Relaxed structures from a DFT study of atomic Cl adsorbed on TiN(111), with a full layer of O in the places of the next N, and H on one O in three

They can include metastable forms and reference structures, such as a clean host or a free molecule. Learned potentials proposed many of the starting structures, and made any amorphous part.

A slab (ClH4N36O24Ti48), relaxed in r2SCAN+rVV10 with the first 48 atoms held:
113
Lattice="10.3475 0 0 -5.1737 8.9612 0 0 0 27" pbc="T T F"
O 1.725 0 5
O 6.898 0 5
O -0.862 1.494 5
O 4.311 1.494 5
O 1.725 2.987 5
O 6.898 2.987 5
O -0.862 4.481 5
O 4.311 4.481 5
O -3.449 5.974 5
O 1.725 5.974 5
O -0.862 7.468 5
O 4.311 7.468 5
Ti 3.449 0 5.95
Ti 8.623 0 5.95
Ti 0.862 1.494 5.95
Ti 6.036 1.494 5.95
Ti -1.725 2.987 5.95
Ti 3.449 2.987 5.95
Ti 0.862 4.481 5.95
Ti 6.036 4.481 5.95
Ti -1.725 5.974 5.95
Ti 3.449 5.974 5.95
Ti -4.311 7.468 5.95
Ti 0.862 7.468 5.95
N 0 0 7.17
N 5.174 0 7.17
N 2.587 1.494 7.17
N 7.761 1.494 7.17
N 0 2.987 7.17
N 5.174 2.987 7.17
N -2.587 4.481 7.17
N 2.587 4.481 7.17
N 0 5.974 7.17
N 5.174 5.974 7.17
N -2.587 7.468 7.17
N 2.587 7.468 7.17
Ti 1.725 0 8.389
Ti 6.898 0 8.389
Ti -0.862 1.494 8.389
Ti 4.311 1.494 8.389
Ti 1.725 2.987 8.389
Ti 6.898 2.987 8.389
Ti -0.862 4.481 8.389
Ti 4.311 4.481 8.389
Ti -3.449 5.974 8.389
Ti 1.725 5.974 8.389
Ti -0.862 7.468 8.389
Ti 4.311 7.468 8.389
N 0.864 1.493 9.615
N 6.034 1.499 9.615
N -1.719 2.986 9.614
N 3.455 2.989 9.615
N 0.861 4.475 9.613
N 6.036 4.481 9.613
N -1.725 5.976 9.614
N 3.445 5.979 9.614
N -4.309 7.468 9.614
N 0.861 7.469 9.615
N -1.726 8.959 9.611
N 3.445 8.957 9.613
Ti 5.175 0.006 10.834
Ti 10.34 0 10.831
Ti 2.591 1.498 10.834
Ti 7.761 1.493 10.842
Ti 0.008 2.979 10.845
Ti 5.18 2.999 10.848
Ti 2.586 4.481 10.842
Ti 7.764 4.471 10.828
Ti 0.004 5.968 10.831
Ti 5.163 5.973 10.827
Ti -2.586 7.469 10.849
Ti 2.575 7.471 10.845
N -0.856 1.506 12.065
N 4.309 1.489 12.073
N 1.709 2.99 12.067
N 6.882 2.986 12.066
N -0.864 4.483 12.071
N 4.319 4.466 12.066
N -3.446 5.979 12.059
N 1.732 5.985 12.065
N -0.872 7.468 12.063
N 4.314 7.468 12.07
N 1.734 8.949 12.067
N -3.444 8.953 12.063
Ti 0.9 1.432 13.245
Ti 6.071 1.426 13.248
Ti 3.373 2.984 13.248
Ti 8.545 2.993 13.245
Ti 3.493 5.91 13.246
Ti 0.79 7.469 13.245
Ti 3.457 0.015 13.322
Ti 8.664 0.07 13.254
Ti 0.903 4.551 13.254
Ti 6.076 4.551 13.254
Ti -1.709 5.964 13.311
Ti 6.019 7.476 13.31
O 2.588 1.489 14.259
O 7.76 1.491 14.257
O -2.585 4.481 14.254
O 2.585 4.479 14.257
O -0.005 5.967 14.259
O 5.173 5.976 14.254
O -2.592 7.459 14.266
O -0.005 8.96 14.259
O 5.17 8.954 14.258
O -0.003 2.986 14.381
O 5.174 2.988 14.382
O 2.587 7.465 14.381
H -0.012 2.986 15.345
H 5.176 2.992 15.346
H 2.594 7.457 15.345
H -2.789 7.158 16.006
Cl -2.985 6.861 17.264

A slab (ClH4N36O24Ti48), relaxed in rev-vdW-DF2 with the first 48 atoms held:
113
Lattice="10.362 0 0 -5.181 8.9737 0 0 0 27.0378" pbc="T T F"
O 1.727 0 5.007
O 6.908 0 5.007
O -0.863 1.496 5.007
O 4.317 1.496 5.007
O 1.727 2.991 5.007
O 6.908 2.991 5.007
O -0.863 4.487 5.007
O 4.317 4.487 5.007
O -3.454 5.982 5.007
O 1.727 5.982 5.007
O -0.863 7.479 5.007
O 4.317 7.479 5.007
Ti 3.454 0 5.958
Ti 8.635 0 5.958
Ti 0.863 1.496 5.958
Ti 6.045 1.496 5.958
Ti -1.727 2.991 5.958
Ti 3.454 2.991 5.958
Ti 0.863 4.487 5.958
Ti 6.045 4.487 5.958
Ti -1.727 5.982 5.958
Ti 3.454 5.982 5.958
Ti -4.317 7.479 5.958
Ti 0.863 7.479 5.958
N 0 0 7.18
N 5.181 0 7.18
N 2.591 1.496 7.18
N 7.772 1.496 7.18
N 0 2.991 7.18
N 5.181 2.991 7.18
N -2.591 4.487 7.18
N 2.591 4.487 7.18
N 0 5.982 7.18
N 5.181 5.982 7.18
N -2.591 7.479 7.18
N 2.591 7.479 7.18
Ti 1.727 0 8.401
Ti 6.908 0 8.401
Ti -0.863 1.496 8.401
Ti 4.317 1.496 8.401
Ti 1.727 2.991 8.401
Ti 6.908 2.991 8.401
Ti -0.863 4.487 8.401
Ti 4.317 4.487 8.401
Ti -3.454 5.982 8.401
Ti 1.727 5.982 8.401
Ti -0.863 7.479 8.401
Ti 4.317 7.479 8.401
N 0.864 1.49 9.635
N 6.045 1.507 9.632
N -1.712 2.977 9.617
N 3.469 3.006 9.617
N 0.865 4.479 9.632
N 6.044 4.494 9.634
N -1.732 5.987 9.627
N 3.456 5.989 9.635
N -4.312 7.479 9.628
N 0.849 7.479 9.609
N -1.735 8.971 9.626
N 3.456 8.969 9.632
Ti 5.176 0 10.84
Ti 2.612 1.529 10.817
Ti -2.567 4.453 10.818
Ti -0.004 5.984 10.842
Ti 2.542 7.483 10.833
Ti 7.785 1.49 10.86
Ti 0.006 2.972 10.881
Ti 5.187 3.018 10.883
Ti 2.607 4.492 10.858
Ti 5.195 6.029 10.9
Ti -2.626 7.48 10.909
Ti 5.196 8.93 10.895
N 4.264 7.479 12.048
N 1.749 0.009 12.064
N -0.858 1.5 12.086
N 4.321 1.515 12.078
N 1.719 2.987 12.087
N 6.9 2.996 12.087
N -0.858 4.469 12.08
N 4.324 4.484 12.087
N -3.431 5.972 12.062
N 1.729 5.996 12.075
N -0.874 7.479 12.064
N 1.731 8.961 12.078
Ti 8.678 0.025 13.219
Ti 3.469 0.078 13.209
Ti 0.924 1.407 13.218
Ti 6.103 4.579 13.22
Ti -1.71 5.908 13.205
Ti 3.495 5.96 13.214
Ti 6.084 1.421 13.273
Ti 3.359 2.999 13.298
Ti 8.541 2.99 13.298
Ti 0.901 4.566 13.277
Ti 0.771 7.483 13.265
O 2.597 1.485 14.294
O 7.773 1.485 14.284
O -2.585 4.497 14.293
O 2.592 4.494 14.285
O -0.012 5.989 14.288
O -0.013 8.964 14.288
O 0.001 2.978 14.396
O 5.182 3.001 14.396
O 5.159 6.002 14.418
O 2.574 7.476 14.403
O 5.157 8.956 14.419
O -2.441 7.478 14.601
Ti 5.989 7.479 15.017
H 0.019 2.968 15.369
H 5.199 3.002 15.369
H -1.811 7.476 15.352
H 2.522 7.469 15.375
Cl 5.913 7.48 17.246

A slab (ClH4N36O24Ti48), relaxed in vdW-DF2 with the first 48 atoms held:
113
Lattice="10.6041 0 0 -5.3021 9.1834 0 0 0 27.6696" pbc="T T F"
O 1.768 0 5.124
O 7.069 0 5.124
O -0.883 1.531 5.124
O 4.418 1.531 5.124
O 1.768 3.061 5.124
O 7.069 3.061 5.124
O -0.883 4.592 5.124
O 4.418 4.592 5.124
O -3.535 6.122 5.124
O 1.768 6.122 5.124
O -0.883 7.653 5.124
O 4.418 7.653 5.124
Ti 3.534 0 6.098
Ti 8.837 0 6.098
Ti 0.883 1.531 6.098
Ti 6.186 1.531 6.098
Ti -1.768 3.061 6.098
Ti 3.534 3.061 6.098
Ti 0.883 4.592 6.098
Ti 6.186 4.592 6.098
Ti -1.768 6.122 6.098
Ti 3.534 6.122 6.098
Ti -4.418 7.653 6.098
Ti 0.883 7.653 6.098
N 0 0 7.348
N 5.302 0 7.348
N 2.651 1.531 7.348
N 7.953 1.531 7.348
N 0 3.061 7.348
N 5.302 3.061 7.348
N -2.651 4.592 7.348
N 2.651 4.592 7.348
N 0 6.122 7.348
N 5.302 6.122 7.348
N -2.651 7.653 7.348
N 2.651 7.653 7.348
Ti 1.768 0 8.597
Ti 7.069 0 8.597
Ti -0.883 1.531 8.597
Ti 4.418 1.531 8.597
Ti 1.768 3.061 8.597
Ti 7.069 3.061 8.597
Ti -0.883 4.592 8.597
Ti 4.418 4.592 8.597
Ti -3.535 6.122 8.597
Ti 1.768 6.122 8.597
Ti -0.883 7.653 8.597
Ti 4.418 7.653 8.597
N -1.75 3.046 9.84
N 3.552 3.078 9.84
N -1.773 6.126 9.849
N 0.869 7.654 9.83
N -1.776 9.182 9.848
N 0.884 1.526 9.859
N 6.187 1.542 9.858
N 0.885 4.583 9.857
N 6.186 4.597 9.858
N 3.536 6.13 9.857
N -4.41 7.654 9.851
N 3.536 9.177 9.855
Ti 7.973 1.52 11.105
Ti 2.678 1.573 11.056
Ti 0.009 3.035 11.144
Ti 5.311 3.096 11.146
Ti -2.622 4.549 11.059
Ti 2.674 4.603 11.103
Ti -0.011 6.125 11.084
Ti 2.589 7.657 11.087
Ti -0.01 9.182 11.081
Ti 5.321 6.183 11.159
Ti -2.699 7.656 11.183
Ti 5.321 9.126 11.155
N 1.798 0.027 12.331
N -3.504 6.095 12.33
N -0.894 7.654 12.346
N 4.344 7.654 12.315
N -0.879 1.533 12.369
N 4.419 1.548 12.361
N 1.762 3.057 12.372
N 7.064 3.067 12.372
N -0.881 4.576 12.363
N 4.425 4.591 12.37
N 1.767 6.135 12.359
N 1.768 9.171 12.361
Ti 8.901 0.026 13.528
Ti 3.549 0.083 13.515
Ti 0.941 1.419 13.524
Ti 6.242 4.707 13.528
Ti -1.752 6.045 13.513
Ti 3.598 6.1 13.525
Ti 6.232 1.444 13.584
Ti 3.414 3.065 13.628
Ti 8.718 3.066 13.628
Ti 0.926 4.686 13.588
Ti 0.774 7.66 13.583
O 2.659 1.52 14.605
O 7.957 1.52 14.591
O -2.644 4.604 14.606
O 2.654 4.601 14.592
O -0.012 6.131 14.596
O -0.014 9.175 14.595
O -0.002 3.049 14.709
O 5.299 3.072 14.709
O 5.288 6.165 14.745
O 2.63 7.652 14.717
O 5.288 9.144 14.743
O -2.533 7.653 14.942
Ti 6.109 7.655 15.419
H 0.022 3.039 15.68
H 5.322 3.071 15.68
H 2.579 7.647 15.686
H -1.921 7.652 15.703
Cl 6.025 7.664 17.681

A slab (ClH4N36O24Ti48), relaxed in RPBE with the first 48 atoms held:
113
Lattice="10.4686 0 0 -5.2343 9.066 0 0 0 27.3159" pbc="T T F"
O 1.745 0 5.059
O 6.979 0 5.059
O -0.872 1.512 5.059
O 4.361 1.512 5.059
O 1.745 3.022 5.059
O 6.979 3.022 5.059
O -0.872 4.533 5.059
O 4.361 4.533 5.059
O -3.489 6.044 5.059
O 1.745 6.044 5.059
O -0.872 7.555 5.059
O 4.361 7.555 5.059
Ti 3.489 0 6.02
Ti 8.724 0 6.02
Ti 0.872 1.512 6.02
Ti 6.107 1.512 6.02
Ti -1.745 3.022 6.02
Ti 3.489 3.022 6.02
Ti 0.872 4.533 6.02
Ti 6.107 4.533 6.02
Ti -1.745 6.044 6.02
Ti 3.489 6.044 6.02
Ti -4.361 7.555 6.02
Ti 0.872 7.555 6.02
N 0 0 7.254
N 5.234 0 7.254
N 2.617 1.512 7.254
N 7.852 1.512 7.254
N 0 3.022 7.254
N 5.234 3.022 7.254
N -2.617 4.533 7.254
N 2.617 4.533 7.254
N 0 6.044 7.254
N 5.234 6.044 7.254
N -2.617 7.555 7.254
N 2.617 7.555 7.254
Ti 1.745 0 8.487
Ti 6.979 0 8.487
Ti -0.872 1.512 8.487
Ti 4.361 1.512 8.487
Ti 1.745 3.022 8.487
Ti 6.979 3.022 8.487
Ti -0.872 4.533 8.487
Ti 4.361 4.533 8.487
Ti -3.489 6.044 8.487
Ti 1.745 6.044 8.487
Ti -0.872 7.555 8.487
Ti 4.361 7.555 8.487
N 0.873 1.506 9.735
N 6.107 1.522 9.732
N -1.728 3.008 9.716
N 3.505 3.038 9.715
N 0.873 4.525 9.732
N 6.106 4.539 9.733
N -1.749 6.048 9.726
N 3.491 6.051 9.734
N -4.355 7.556 9.729
N 0.858 7.556 9.707
N -1.752 9.064 9.725
N 3.491 9.061 9.732
Ti 2.639 1.547 10.923
Ti -2.592 4.497 10.925
Ti 2.564 7.56 10.949
Ti -0.005 9.065 10.949
Ti 7.866 1.506 10.971
Ti 0.006 3.001 11
Ti 5.24 3.052 11.003
Ti 2.636 4.538 10.969
Ti -0.006 6.047 10.952
Ti 5.248 6.096 11.015
Ti -2.654 7.558 11.031
Ti 5.249 9.018 11.01
N 1.77 0.017 12.187
N -0.866 1.512 12.216
N 4.364 1.53 12.205
N 1.737 3.018 12.214
N 6.971 3.028 12.214
N -0.868 4.516 12.207
N 4.369 4.534 12.217
N -3.464 6.027 12.184
N 1.747 6.059 12.204
N -0.887 7.556 12.193
N 4.305 7.557 12.171
N 1.749 9.053 12.206
Ti 8.771 0.027 13.35
Ti 3.508 0.091 13.341
Ti 0.942 1.419 13.346
Ti 6.175 4.63 13.349
Ti -1.725 5.96 13.337
Ti 3.536 6.021 13.346
Ti 6.153 1.428 13.408
Ti 3.38 3.034 13.439
Ti 8.615 3.02 13.439
Ti 0.915 4.624 13.412
Ti 0.761 7.562 13.402
O 2.624 1.504 14.437
O 7.851 1.503 14.428
O -2.611 4.542 14.437
O 2.617 4.539 14.43
O -0.011 6.051 14.432
O -0.013 9.059 14.432
O -0.002 3.012 14.546
O 5.233 3.031 14.546
O 5.216 6.083 14.584
O 2.593 7.554 14.551
O 5.217 9.032 14.585
O -2.515 7.555 14.787
Ti 6.013 7.557 15.245
H 0.017 3.005 15.515
H 5.251 3.029 15.515
H 2.537 7.547 15.519
H -1.896 7.554 15.541
Cl 5.881 7.556 17.497

A slab (H4N36O24Ti48), relaxed in RPBE with the first 48 atoms held:
112
Lattice="10.4686 0 0 -5.2343 9.066 0 0 0 27.3159" pbc="T T F"
O 1.745 0 5.059
O 6.979 0 5.059
O -0.872 1.512 5.059
O 4.361 1.512 5.059
O 1.745 3.022 5.059
O 6.979 3.022 5.059
O -0.872 4.533 5.059
O 4.361 4.533 5.059
O -3.489 6.044 5.059
O 1.745 6.044 5.059
O -0.872 7.555 5.059
O 4.361 7.555 5.059
Ti 3.489 0 6.02
Ti 8.724 0 6.02
Ti 0.872 1.512 6.02
Ti 6.107 1.512 6.02
Ti -1.745 3.022 6.02
Ti 3.489 3.022 6.02
Ti 0.872 4.533 6.02
Ti 6.107 4.533 6.02
Ti -1.745 6.044 6.02
Ti 3.489 6.044 6.02
Ti -4.361 7.555 6.02
Ti 0.872 7.555 6.02
N 0 0 7.254
N 5.234 0 7.254
N 2.617 1.512 7.254
N 7.852 1.512 7.254
N 0 3.022 7.254
N 5.234 3.022 7.254
N -2.617 4.533 7.254
N 2.617 4.533 7.254
N 0 6.044 7.254
N 5.234 6.044 7.254
N -2.617 7.555 7.254
N 2.617 7.555 7.254
Ti 1.745 0 8.487
Ti 6.979 0 8.487
Ti -0.872 1.512 8.487
Ti 4.361 1.512 8.487
Ti 1.745 3.022 8.487
Ti 6.979 3.022 8.487
Ti -0.872 4.533 8.487
Ti 4.361 4.533 8.487
Ti -3.489 6.044 8.487
Ti 1.745 6.044 8.487
Ti -0.872 7.555 8.487
Ti 4.361 7.555 8.487
N 0.871 1.516 9.728
N 6.105 1.516 9.728
N -1.74 3.023 9.728
N 3.494 3.023 9.729
N 0.87 4.529 9.726
N 6.104 4.529 9.727
N -1.746 6.049 9.729
N 3.488 6.049 9.728
N -4.357 7.556 9.728
N 0.878 7.556 9.728
N -1.747 9.062 9.727
N 3.487 9.062 9.727
Ti 0 -0.001 10.962
Ti 5.235 -0.001 10.962
Ti 2.616 1.511 10.963
Ti 7.851 1.511 10.962
Ti 0.002 3.025 10.99
Ti 5.236 3.026 10.99
Ti -2.617 4.532 10.963
Ti 2.618 4.532 10.962
Ti -0.001 6.044 10.962
Ti 5.233 6.044 10.962
Ti -2.616 7.558 10.991
Ti 2.619 7.558 10.992
N -0.868 1.52 12.21
N 4.367 1.52 12.209
N 1.733 3.023 12.211
N 6.967 3.023 12.211
N -0.866 4.523 12.211
N 4.368 4.524 12.211
N -3.485 6.053 12.21
N 1.75 6.053 12.21
N -0.884 7.556 12.211
N 4.35 7.556 12.211
N -3.483 9.056 12.211
N 1.751 9.056 12.211
Ti 3.536 0.082 13.409
Ti 8.771 0.082 13.409
Ti 0.92 1.433 13.402
Ti 6.154 1.433 13.401
Ti 3.398 3.024 13.401
Ti 8.632 3.024 13.401
Ti 0.92 4.615 13.409
Ti 6.154 4.615 13.409
Ti -1.698 5.966 13.401
Ti 3.537 5.966 13.402
Ti 0.781 7.557 13.401
Ti 6.013 7.557 13.402
O 2.616 1.509 14.442
O 7.85 1.509 14.442
O 2.615 4.532 14.442
O 7.85 4.532 14.442
O -0.001 6.042 14.442
O 5.234 6.042 14.444
O -0.002 9.065 14.442
O 5.233 9.065 14.444
O -0.001 3.021 14.556
O 5.233 3.019 14.556
O -2.62 7.553 14.556
O 2.615 7.553 14.557
H -0.004 3.016 15.525
H 5.23 3.013 15.525
H -2.625 7.548 15.525
H 2.61 7.548 15.526
